Relaxed crystal structures

Sr2VMoO6 (Fmm2), relaxed in r2SCAN+U:
{"group": "Fmm2", "cell": {"a": 7.839, "b": 7.889, "c": 15.841}, "sites": [["Sr", "8b", 0.25, 0.25, 0], ["Sr", "8b", 0.25, 0.25, 0.2315], ["V", "4a", 0, 0, 0.1156], ["V", "4a", 0, 0, 0.6157], ["Mo", "4a", 0, 0, 0.3658], ["Mo", "4a", 0, 0, 0.8657], ["O", "4a", 0, 0, 0.2401], ["O", "4a", 0, 0, 0.4911], ["O", "4a", 0, 0, 0.7403], ["O", "4a", 0, 0, 0.9916], ["O", "8c", 0, 0.2486, 0.1157], ["O", "8c", 0, 0.2493, 0.3657], ["O", "8d", 0.2391, 0, 0.6159], ["O", "8d", 0.2411, 0, 0.8657]]}

La2CrVO6 (P21/c), relaxed in r2SCAN+U:
{"group": "P2_1/c", "cell": {"a": 7.778, "b": 5.55, "c": 5.551, "beta": 89.82}, "sites": [["La", "4e", 0.2505, 0.9931, 0.0309], ["V", "2c", 0, 0, 0.5], ["Cr", "2d", 0.5, 0, 0.5], ["O", "4e", 0.2511, 0.0719, 0.4883], ["O", "4e", 0.0375, 0.7072, 0.2825], ["O", "4e", 0.4615, 0.7223, 0.2776]]}

La2VMoO6 (P21/c), relaxed in r2SCAN+U:
{"group": "P2_1/c", "cell": {"a": 7.944, "b": 5.634, "c": 5.737, "beta": 90}, "sites": [["La", "4e", 0.2424, 0.989, 0.0456], ["V", "2c", 0, 0, 0.5], ["Mo", "2d", 0.5, 0, 0.5], ["O", "4e", 0.2409, 0.0876, 0.4766], ["O", "4e", 0.045, 0.7064, 0.2805], ["O", "4e", 0.4497, 0.6962, 0.3018]]}

GaVMo2O6 (R-3), relaxed in r2SCAN+U:
{"group": "R-3", "cell": {"a": 5.103, "c": 29.084}, "sites": [["Mo", "6c", 0, 0, 0.0764], ["Mo", "6c", 0, 0, 0.4224], ["V", "6c", 0, 0, 0.1735], ["Ga", "6c", 0, 0, 0.3236], ["O", "18f", 0.6975, 0.0107, 0.1266], ["O", "18f", 0.2992, -0.0133, 0.3718]]}

Ca2VReO6 (P21/c), relaxed in r2SCAN+U:
{"group": "P2_1/n", "cell": {"a": 5.367, "b": 5.498, "c": 7.697, "beta": 90.66}, "sites": [["Ca", "4e", 0.9902, 0.0467, 0.2513], ["V", "2c", 0.5, 0, 0.5], ["Re", "2b", 0.5, 0, 0], ["O", "4e", 0.0849, 0.4741, 0.2497], ["O", "4e", 0.6999, 0.2889, 0.0435], ["O", "4e", 0.7085, 0.2936, 0.4584]]}

Mn2VSbO6 (R-3), relaxed in r2SCAN+U:
{"group": "R-3", "cell": {"a": 5.269, "c": 29.474}, "sites": [["Mn", "6c", 0, 0, 0.0796], ["Mn", "6c", 0, 0, 0.4453], ["V", "6c", 0, 0, 0.1743], ["Sb", "6c", 0, 0, 0.3293], ["O", "18f", 0.7109, 0.0226, 0.128], ["O", "18f", 0.2953, -0.0246, 0.3706]]}

AlVMo2O6 (R-3), relaxed in r2SCAN+U:
{"group": "R-3", "cell": {"a": 5.021, "c": 29.102}, "sites": [["Mo", "6c", 0, 0, 0.0752], ["Mo", "6c", 0, 0, 0.4211], ["V", "6c", 0, 0, 0.1729], ["Al", "6c", 0, 0, 0.3256], ["O", "18f", 0.6965, 0.0106, 0.1261], ["O", "18f", 0.2956, -0.0224, 0.3699]]}

AlVMo2O6 (R32), relaxed in r2SCAN+U:
{"group": "R32", "cell": {"a": 5.048, "c": 28.776}, "sites": [["Mo", "6c", 0, 0, 0.0512], ["Mo", "6c", 0, 0, 0.2932], ["V", "6c", 0, 0, 0.1954], ["Al", "6c", 0, 0, 0.4539], ["O", "9d", 0.3111, 0, 0], ["O", "9e", 0.2903, 0, 0.5], ["O", "18f", 0.6735, 0.9778, 0.2431]]}

AlVMo2O6 (R32), relaxed in r2SCAN:
{"group": "R32", "cell": {"a": 4.858, "c": 29.595}, "sites": [["Mo", "6c", 0, 0, 0.0487], ["Mo", "6c", 0, 0, 0.2906], ["V", "6c", 0, 0, 0.1983], ["Al", "6c", 0, 0, 0.4557], ["O", "9d", 0.3298, 0, 0], ["O", "9e", 0.2955, 0, 0.5], ["O", "18f", 0.6657, 0.9848, 0.2431]]}

Ag2RuVO6 (R-3), relaxed in r2SCAN+U:
{"group": "R-3", "cell": {"a": 5.129, "c": 32.378}, "sites": [["Ag", "6c", 0, 0, 0.0729], ["Ag", "6c", 0, 0, 0.4304], ["V", "6c", 0, 0, 0.1764], ["Ru", "6c", 0, 0, 0.3312], ["O", "18f", 0.7268, 0.0593, 0.1337], ["O", "18f", 0.2872, -0.04, 0.367]]}
